Relaxed surfaces of NiCuZnGa (F-43m)

Miller indices refer to the conventional cell with roughly a = 5.8 Å. A slab's termination, or an adsorbate's site, needn't be the most stable one. Unless it was free, the lattice is the bulk crystal's, which may come from another functional.

A (110) slab (5 Cu, 5 Ga, 5 Ni and 5 Zn atoms), relaxed in RPBE:
20
Lattice="4.2059 0 0 0 5.948 0 0 0 22.5518" pbc="T T F"
Zn 2.103 1.469 6.934
Ga 2.103 4.518 6.917
Cu 0 3.041 7.063
Ni 0 5.898 7.205
Ga 0 1.502 9.117
Ni 2.103 2.968 9.229
Zn 0 4.438 9.207
Cu 2.103 5.937 9.163
Ni 0 0.015 11.276
Zn 2.103 1.458 11.276
Cu 0 2.925 11.276
Ga 2.103 4.462 11.276
Ni 2.103 2.968 13.323
Zn 0 4.438 13.345
Ga 0 1.502 13.435
Cu 2.103 5.937 13.389
Ni 0 5.898 15.347
Cu 0 3.041 15.489
Zn 2.103 1.469 15.618
Ga 2.103 4.518 15.634

A (110) slab with H added as an adsorbate (10 Cu, 10 Ga, 1 H, 10 Ni and 10 Zn atoms), relaxed in RPBE with the first 24 atoms held:
41
Lattice="4.2059 5.948 0 -4.2059 5.948 0 0 0 22.5518" pbc="T T F"
Ga -2.103 4.518 5.667
Ga 2.103 4.518 5.667
Zn -2.103 7.417 5.684
Zn 2.103 7.417 5.684
Cu 0 3.041 5.813
Cu 0 8.989 5.813
Ni 0 5.898 5.955
Ni 0 11.846 5.955
Ga 0 1.502 7.867
Cu -2.103 5.937 7.913
Cu 2.103 5.937 7.913
Ga 0 7.45 7.867
Zn 0 4.438 7.957
Ni -2.103 8.916 7.979
Ni 2.103 8.916 7.979
Zn 0 10.386 7.957
Ni 0 0.015 10.026
Cu 0 2.925 10.026
Ga -2.103 4.462 10.026
Ga 2.103 4.462 10.026
Ni 0 5.963 10.026
Zn -2.103 7.406 10.026
Zn 2.103 7.406 10.026
Cu 0 8.873 10.026
Ga 0.019 1.497 12.112
Zn 0.019 4.387 12.101
Ni -2.069 8.9 12.087
Ni 2.106 8.899 12.1
Zn 0.018 10.429 12.139
Cu -2.069 5.941 12.165
Cu 2.11 5.94 12.167
Ga 0.014 7.46 12.213
Ni 0.006 5.797 14.084
Ni 0.01 0.129 14.159
Cu 0.007 2.953 14.277
Cu -0.001 9.082 14.283
Ga -2.099 4.508 14.402
Ga 2.122 4.531 14.411
Zn -1.972 7.427 14.375
Zn 1.988 7.428 14.355
H 0.353 1.426 15.131

A (110) slab with S added as an adsorbate (10 Cu, 10 Ga, 10 Ni, 1 S and 10 Zn atoms), relaxed in RPBE with the first 24 atoms held:
41
Lattice="4.2059 5.948 0 -4.2059 5.948 0 0 0 22.5518" pbc="T T F"
Ga -2.103 4.518 5.667
Ga 2.103 4.518 5.667
Zn -2.103 7.417 5.684
Zn 2.103 7.417 5.684
Cu 0 3.041 5.813
Cu 0 8.989 5.813
Ni 0 5.898 5.955
Ni 0 11.846 5.955
Ga 0 1.502 7.867
Cu -2.103 5.937 7.913
Cu 2.103 5.937 7.913
Ga 0 7.45 7.867
Zn 0 4.438 7.957
Ni -2.103 8.916 7.979
Ni 2.103 8.916 7.979
Zn 0 10.386 7.957
Ni 0 0.015 10.026
Cu 0 2.925 10.026
Ga -2.103 4.462 10.026
Ga 2.103 4.462 10.026
Ni 0 5.963 10.026
Zn -2.103 7.406 10.026
Zn 2.103 7.406 10.026
Cu 0 8.873 10.026
Zn 0 4.422 12.111
Ga 0 7.441 12.11
Ni -2.105 8.871 12.116
Ni 2.105 8.871 12.116
Zn 0 10.391 12.09
Ga 0 1.512 12.216
Cu -2.116 5.979 12.16
Cu 2.116 5.979 12.16
Ni 0 5.98 14.064
Cu 0 8.901 14.204
Ni 0 11.732 14.163
Ga -2.121 4.511 14.314
Ga 2.121 4.511 14.314
Cu 0 3.229 14.367
Zn -2.09 7.425 14.482
Zn 2.09 7.425 14.482
S 0 1.409 15.782

A (110) slab with S added as an adsorbate (10 Cu, 10 Ga, 10 Ni, 1 S and 10 Zn atoms), relaxed in RPBE with the first 24 atoms held:
41
Lattice="4.2059 5.948 0 -4.2059 5.948 0 0 0 22.5518" pbc="T T F"
Ga -2.103 4.518 5.667
Ga 2.103 4.518 5.667
Zn -2.103 7.417 5.684
Zn 2.103 7.417 5.684
Cu 0 3.041 5.813
Cu 0 8.989 5.813
Ni 0 5.898 5.955
Ni 0 11.846 5.955
Ga 0 1.502 7.867
Cu -2.103 5.937 7.913
Cu 2.103 5.937 7.913
Ga 0 7.45 7.867
Zn 0 4.438 7.957
Ni -2.103 8.916 7.979
Ni 2.103 8.916 7.979
Zn 0 10.386 7.957
Ni 0 0.015 10.026
Cu 0 2.925 10.026
Ga -2.103 4.462 10.026
Ga 2.103 4.462 10.026
Ni 0 5.963 10.026
Zn -2.103 7.406 10.026
Zn 2.103 7.406 10.026
Cu 0 8.873 10.026
Ga -0.013 1.54 12.144
Ni -2.135 3.028 12.124
Zn -0.002 4.427 12.146
Cu 2.095 5.942 12.142
Ga -0.013 7.399 12.134
Ni -2.104 8.909 12.147
Zn -0.033 10.382 12.056
Cu -2.124 5.879 12.166
Ni -4.174 5.968 14.036
Ni 0.179 5.967 14.153
Cu 0.025 8.872 14.186
Cu 0.167 2.885 14.294
Ga 2.259 4.503 14.31
Zn -2.012 7.338 14.344
Zn 2.186 7.452 14.325
Ga -2.253 4.489 14.438
S -0.366 4.538 15.809
